Relaxed structures: P42/mnm TiO2(100) on R3c LiNbO3(11-20)

3 cells of TiO2(100) on 1 of LiNbO3(11-20), with [011] along [1-10-1]; the film is strained by +0.4% and −0.2% in the plane and −0.1% along its normal. The learned potential PET-MAD placed the film on the substrate, for up to three pairs of terminations. DFT then relaxed up to 6 Å on each side of the interface, with the rest of the substrate held and the rest of the film rigid, and the same atoms of each slab alone.

The interface (16 Li, 16 Nb, 96 O and 24 Ti atoms), relaxed in r2SCAN+rVV10:
152
Lattice="5.4703 0 0 0.6924 7.4553 0 0 0 53.76" pbc="T T F"
O 4.634 2.167 7.394
O 4.815 6.324 8.051
O 1.183 4.056 8.28
Nb 0.298 2.277 8.688
O 0.869 0.359 8.884
Nb 0.796 5.881 8.929
Li 3.474 7.313 9.021
Li 2.99 3.81 9.14
O 2.825 5.597 9.87
O 4.559 2.819 10.001
O 1.863 2.665 10.458
O 5.57 5.579 10.623
O 3.444 0.346 10.847
Nb 3.254 2.105 11.521
Li 0.363 3.649 11.472
Nb 3.614 5.847 11.535
Li 6.062 7.437 11.683
O 3.695 4.085 12.174
O 5.201 1.8 12.431
O 2.165 6.519 12.518
O 4.912 6.498 13.096
O 2.447 1.79 13.182
O 0.981 4.075 13.425
Li 2.739 0.002 14.089
Nb 0.548 2.104 14.089
Li 3.085 3.73 14.089
Nb 0.894 5.832 14.089
O 0.635 0.347 14.752
O 2.791 5.518 14.991
O 4.56 2.759 15.079
O 1.825 2.759 15.655
O 5.526 5.518 15.742
O 3.37 0.347 15.981
Li 0.004 0.002 16.645
Nb 3.283 2.104 16.645
Li 0.35 3.73 16.645
Nb 3.63 5.832 16.645
O 3.716 4.075 17.308
O 5.18 1.791 17.547
O 2.171 6.486 17.635
O 4.906 6.486 18.211
O 2.445 1.791 18.298
O 0.981 4.075 18.538
Li 2.739 0.002 19.201
Nb 0.548 2.104 19.201
Li 3.085 3.73 19.201
Nb 0.894 5.832 19.201
O 0.635 0.347 19.865
O 2.791 5.518 20.104
O 4.56 2.759 20.191
O 1.825 2.759 20.767
O 5.526 5.518 20.855
O 3.37 0.347 21.094
Li 0.004 0.002 21.757
Nb 3.283 2.104 21.757
Li 0.35 3.73 21.757
Nb 3.63 5.832 21.757
O 3.716 4.075 22.421
O 5.176 1.79 22.689
O 2.158 6.482 22.735
O 4.891 6.498 23.319
O 2.45 1.798 23.414
O 0.95 4.079 23.66
Li 2.732 0.02 24.295
Nb 0.574 2.082 24.34
Li 3.089 3.672 24.326
Nb 0.877 5.836 24.303
O 0.657 0.329 24.968
O 2.766 5.463 25.168
O 4.606 2.76 25.357
O 1.895 2.742 25.888
O 5.514 5.542 25.977
O 3.37 0.334 26.182
Li 0.407 3.741 26.743
Nb 3.597 5.807 26.8
Nb 3.355 2.058 26.915
Li 6.089 7.293 27.158
O 3.767 4.093 27.633
O 5.147 1.679 27.822
O 2.234 6.549 27.843
O 2.411 1.561 28.496
O 4.694 6.431 28.495
O 0.829 3.967 28.59
Ti 0.677 2.215 29.247
Ti 4.9 4.766 29.448
Ti 3.09 7.147 29.514
O 0.836 0.48 30.239
O 4.681 2.985 30.247
O 3.129 5.46 30.278
O 3.608 0.503 30.797
O 1.987 2.992 30.845
O 5.891 5.491 30.835
Ti 3.515 2.237 31.629
Ti 2.005 4.677 31.703
Ti 5.901 7.258 31.762
O 5.139 1.502 32.581
O 3.546 3.975 32.585
O 1.957 6.476 32.591
O 2.397 1.489 33.094
O 0.804 3.987 33.102
O 4.688 6.467 33.09
Ti 0.842 2.256 33.986
Ti 4.72 4.741 33.986
Ti 3.127 7.226 33.986
O 0.89 0.528 34.892
O 4.768 3.013 34.892
O 3.175 5.498 34.892
O 3.625 0.528 35.372
O 2.032 3.013 35.372
O 5.91 5.498 35.372
Ti 3.577 2.256 36.277
Ti 1.985 4.741 36.277
Ti 5.862 7.226 36.277
O 5.124 1.498 37.182
O 3.531 3.983 37.182
O 1.938 6.468 37.182
O 2.389 1.498 37.663
O 0.796 3.983 37.663
O 4.673 6.468 37.663
Ti 0.842 2.256 38.569
Ti 4.72 4.741 38.569
Ti 3.127 7.226 38.569
O 0.89 0.528 39.474
O 4.768 3.013 39.474
O 3.175 5.498 39.474
O 3.625 0.528 39.954
O 2.032 3.013 39.954
O 5.91 5.498 39.954
Ti 3.577 2.256 40.859
Ti 1.985 4.741 40.859
Ti 5.862 7.226 40.859
O 5.082 1.463 41.772
O 3.489 3.948 41.772
O 1.896 6.433 41.772
O 2.353 1.467 42.269
O 0.761 3.952 42.269
O 4.638 6.437 42.269
Ti 0.875 2.268 43.169
Ti 4.752 4.753 43.169
Ti 3.16 7.239 43.169
O 0.797 0.47 44.045
O 4.675 2.955 44.045
O 3.082 5.44 44.045
O 3.439 0.411 44.617
O 1.846 2.896 44.617
O 5.724 5.381 44.617
Ti 3.649 2.302 45.406
Ti 2.056 4.787 45.406
Ti 5.934 7.272 45.406
O 4.861 1.323 46.386
O 3.268 3.808 46.386
O 1.675 6.294 46.386

The strained slab of P42/mnm TiO2(100) alone (48 O and 24 Ti atoms), relaxed in r2SCAN+rVV10:
72
Lattice="5.4703 0 0 0.6924 7.4553 0 0 0 32" pbc="T T F"
O 2.135 1.327 7.038
O 0.541 3.812 7.038
O 4.42 6.298 7.038
Ti 0.921 2.303 8.014
Ti 4.799 4.788 8.014
Ti 3.206 7.273 8.014
O 0.719 0.42 8.812
O 4.596 2.905 8.812
O 3.004 5.39 8.812
O 3.539 0.474 9.383
O 1.946 2.96 9.383
O 5.824 5.445 9.383
Ti 3.61 2.274 10.253
Ti 2.017 4.759 10.252
Ti 5.895 7.244 10.253
O 5.101 1.476 11.155
O 3.508 3.961 11.155
O 1.916 6.446 11.155
O 2.363 1.474 11.658
O 0.77 3.959 11.658
O 4.648 6.444 11.658
Ti 0.847 2.261 12.564
Ti 4.725 4.746 12.564
Ti 3.132 7.231 12.564
O 0.895 0.533 13.469
O 4.773 3.018 13.469
O 3.18 5.503 13.469
O 3.63 0.533 13.949
O 2.038 3.018 13.949
O 5.915 5.503 13.949
Ti 3.583 2.261 14.854
Ti 1.99 4.746 14.854
Ti 5.868 7.231 14.854
O 5.129 1.503 15.759
O 3.536 3.988 15.759
O 1.944 6.473 15.759
O 2.394 1.503 16.241
O 0.801 3.988 16.241
O 4.679 6.473 16.241
Ti 0.847 2.261 17.146
Ti 4.725 4.746 17.146
Ti 3.132 7.231 17.146
O 0.895 0.533 18.051
O 4.773 3.018 18.051
O 3.18 5.503 18.051
O 3.63 0.533 18.531
O 2.038 3.018 18.531
O 5.915 5.503 18.531
Ti 3.583 2.261 19.437
Ti 1.99 4.746 19.437
Ti 5.868 7.231 19.437
O 5.087 1.468 20.349
O 3.494 3.953 20.349
O 1.902 6.438 20.349
O 2.358 1.472 20.846
O 0.766 3.957 20.846
O 4.644 6.442 20.846
Ti 0.88 2.273 21.746
Ti 4.758 4.758 21.746
Ti 3.165 7.243 21.746
O 0.802 0.475 22.622
O 4.68 2.96 22.622
O 3.087 5.445 22.622
O 3.444 0.415 23.194
O 1.852 2.901 23.194
O 5.729 5.386 23.194
Ti 3.654 2.306 23.983
Ti 2.061 4.792 23.983
Ti 5.939 7.277 23.983
O 4.866 1.328 24.963
O 3.273 3.813 24.963
O 1.681 6.298 24.963

The interface (16 Li, 16 Nb, 96 O and 24 Ti atoms), relaxed in r2SCAN+rVV10:
152
Lattice="5.4703 0 0 0.6924 7.4553 0 0 0 51.84" pbc="T T F"
O 4.745 6.531 6.758
O 2.467 2.186 6.884
O 0.582 4.113 6.99
Li 2.831 0.301 7.5
Li 3.527 3.794 7.525
Nb 0.654 5.929 7.671
O 0.73 0.363 7.829
Nb 0.922 2.321 7.798
O 2.706 5.439 8.52
O 4.518 2.683 8.73
O 1.706 2.798 9.423
O 5.454 5.618 9.368
O 3.28 0.341 9.554
Nb 3.397 2.082 10.237
Nb 3.5 5.818 10.157
Li 5.73 3.826 10.316
Li 6.033 7.361 10.391
O 3.704 4.102 10.898
O 5.143 1.732 11.166
O 2.115 6.504 11.207
O 4.901 6.462 11.815
O 2.432 1.812 11.891
O 0.981 4.075 12.145
Li 2.739 0.002 12.808
Nb 0.548 2.104 12.808
Li 3.085 3.73 12.808
Nb 0.894 5.832 12.808
O 0.635 0.347 13.472
O 2.791 5.518 13.711
O 4.56 2.759 13.798
O 1.825 2.759 14.374
O 5.526 5.518 14.462
O 3.37 0.347 14.701
Li 0.004 0.002 15.364
Nb 3.283 2.104 15.364
Li 0.35 3.73 15.364
Nb 3.63 5.832 15.364
O 3.716 4.075 16.028
O 5.18 1.791 16.267
O 2.171 6.486 16.354
O 4.906 6.486 16.931
O 2.445 1.791 17.018
O 0.981 4.075 17.257
Li 2.739 0.002 17.921
Nb 0.548 2.104 17.921
Li 3.085 3.73 17.921
Nb 0.894 5.832 17.921
O 0.635 0.347 18.584
O 2.791 5.518 18.823
O 4.56 2.759 18.911
O 1.825 2.759 19.487
O 5.526 5.518 19.574
O 3.37 0.347 19.813
Li 0.004 0.002 20.477
Nb 3.283 2.104 20.477
Li 0.35 3.73 20.477
Nb 3.63 5.832 20.477
O 3.716 4.075 21.14
O 5.175 1.79 21.408
O 2.158 6.482 21.455
O 4.891 6.498 22.038
O 2.45 1.798 22.134
O 0.949 4.079 22.379
Li 2.732 0.02 23.014
Li 3.09 3.672 23.046
Nb 0.877 5.836 23.023
Nb 0.574 2.082 23.059
O 0.657 0.329 23.688
O 2.766 5.463 23.887
O 4.606 2.759 24.077
O 1.895 2.741 24.608
O 5.514 5.542 24.697
O 3.369 0.334 24.902
Li 0.407 3.741 25.463
Nb 3.596 5.808 25.519
Nb 3.355 2.058 25.635
Li 6.089 7.293 25.874
O 3.768 4.093 26.352
O 5.147 1.678 26.541
O 2.233 6.55 26.562
O 2.41 1.56 27.215
O 4.693 6.43 27.215
O 0.828 3.966 27.31
Ti 0.676 2.213 27.967
Ti 4.899 4.764 28.166
Ti 3.09 7.146 28.234
O 0.835 0.479 28.959
O 4.68 2.984 28.967
O 3.128 5.459 28.998
O 3.606 0.502 29.517
O 1.986 2.99 29.565
O 5.889 5.489 29.555
Ti 3.516 2.234 30.35
Ti 2.004 4.673 30.421
Ti 5.901 7.255 30.482
O 5.138 1.5 31.3
O 3.545 3.974 31.305
O 1.956 6.475 31.311
O 2.396 1.487 31.814
O 0.802 3.985 31.821
O 4.686 6.466 31.809
Ti 0.841 2.255 32.706
Ti 4.718 4.74 32.706
Ti 3.126 7.225 32.706
O 0.888 0.527 33.611
O 4.766 3.012 33.611
O 3.173 5.497 33.611
O 3.623 0.527 34.091
O 2.031 3.012 34.091
O 5.908 5.497 34.091
Ti 3.576 2.255 34.997
Ti 1.983 4.74 34.997
Ti 5.861 7.225 34.997
O 5.122 1.496 35.901
O 3.529 3.982 35.901
O 1.937 6.467 35.901
O 2.387 1.496 36.383
O 0.794 3.982 36.383
O 4.672 6.467 36.383
Ti 0.841 2.255 37.288
Ti 4.718 4.74 37.288
Ti 3.126 7.225 37.288
O 0.888 0.527 38.193
O 4.766 3.012 38.193
O 3.173 5.497 38.193
O 3.623 0.527 38.673
O 2.031 3.012 38.673
O 5.908 5.497 38.673
Ti 3.576 2.255 39.579
Ti 1.983 4.74 39.579
Ti 5.861 7.225 39.579
O 5.08 1.462 40.491
O 3.487 3.947 40.491
O 1.895 6.432 40.491
O 2.352 1.466 40.988
O 0.759 3.951 40.988
O 4.637 6.436 40.988
Ti 0.873 2.267 41.888
Ti 4.751 4.752 41.888
Ti 3.158 7.237 41.888
O 0.795 0.469 42.764
O 4.673 2.954 42.764
O 3.08 5.439 42.764
O 3.437 0.409 43.336
O 1.845 2.894 43.336
O 5.722 5.379 43.336
Ti 3.647 2.3 44.126
Ti 2.055 4.785 44.126
Ti 5.932 7.271 44.126
O 4.859 1.322 45.105
O 3.267 3.807 45.105
O 1.674 6.292 45.105
